Relaxed structures from a DFT study of the aqueous cleavage of the Ge-Si bond of Ge(SiH3)2(OH)-SiH3 (a cluster model of SiGe) by water; 3 further explicit waters

They can include metastable forms and fragments. Learned potentials proposed many of the starting structures.

The reactants' complex (1 Ge, 18 H, 5 O and 3 Si atoms, singlet), relaxed in B3LYP-D4 in a continuum of water:
27
pbc="F F F"
O -0.322 -1.366 -0.413
Ge -1.407 -0.223 0.556
Si -1.73 -1.419 2.608
Si -3.409 0.07 -0.739
Si -0.206 1.838 0.861
O 2.023 -1.788 0.844
O 3.449 0.43 0.166
O 0.215 -0.16 -2.799
O 2.497 1.229 -2.263
H -0.116 -0.966 -1.296
H -2.556 -0.601 3.531
H -0.411 -1.688 3.239
H -2.416 -2.711 2.35
H -4.351 0.964 -0.017
H -4.063 -1.243 -0.975
H -3.068 0.681 -2.05
H -1.083 2.812 1.562
H 1.015 1.615 1.678
H 0.187 2.402 -0.455
H 1.8 -1.821 1.787
H 1.15 -1.658 0.382
H 3.255 1.113 0.827
H 2.933 -0.364 0.462
H 1.038 0.368 -2.631
H -0.485 0.497 -2.93
H 3.205 1.047 -2.899
H 2.858 0.94 -1.385

The products' complex (1 Ge, 18 H, 5 O and 3 Si atoms, singlet), relaxed in B3LYP-D4 in a continuum of water:
27
pbc="F F F"
O 0.875 -0.949 -0.586
Ge 1.124 0.83 -0.184
Si 2.555 1.816 -1.844
Si -1.109 1.625 0.228
Si -1.251 -0.984 -3.083
O 2.106 0.862 1.34
O 0.449 0.674 3.502
O -1.296 -1.387 3.163
O -0.914 -2.501 0.708
H 1.677 -1.391 -0.906
H 1.853 1.857 -3.15
H 2.905 3.194 -1.418
H 3.789 0.998 -1.962
H -1.733 2.018 -1.06
H -1.026 2.81 1.118
H -1.914 0.561 0.872
H -2.225 -0.988 -4.206
H -0.429 0.245 -3.168
H -2 -1.007 -1.804
H 1.528 0.784 2.141
H -0.39 -2.186 -3.193
H -0.205 -0.063 3.386
H -0.086 1.473 3.617
H -1.163 -1.813 2.277
H -1.14 -2.092 3.81
H -1.725 -2.441 0.181
H -0.254 -1.944 0.219

An intermediate (1 Ge, 18 H, 5 O and 3 Si atoms, singlet), relaxed in B3LYP-D4 in a continuum of water:
27
pbc="F F F"
O -0.617 0.014 -1.159
Ge 0.24 1.158 -0.048
Si -1.2 1.974 1.705
Si 1.712 2.464 -1.425
Si -3.234 -1.159 0.551
O 1.167 -1.561 -2.523
O -0.116 -1.928 1.732
O 1.41 -0.047 0.9
O 3.08 -1.152 -0.67
H -1.339 -0.467 -0.652
H -0.642 3.268 2.17
H -2.553 2.175 1.138
H -1.213 0.994 2.813
H 2.3 1.579 -2.456
H 2.765 3.045 -0.56
H 0.898 3.534 -2.048
H -4.175 -0.258 -0.234
H -3.776 -0.871 1.943
H -3.943 -2.482 0.305
H 0.859 -2.479 -2.544
H 0.451 -1.055 -2.063
H -0.308 -1.893 2.683
H -0.972 -1.674 1.288
H 0.861 -0.82 1.301
H 2.137 -0.477 0.3
H 3.746 -0.539 -1.019
H 2.462 -1.344 -1.429
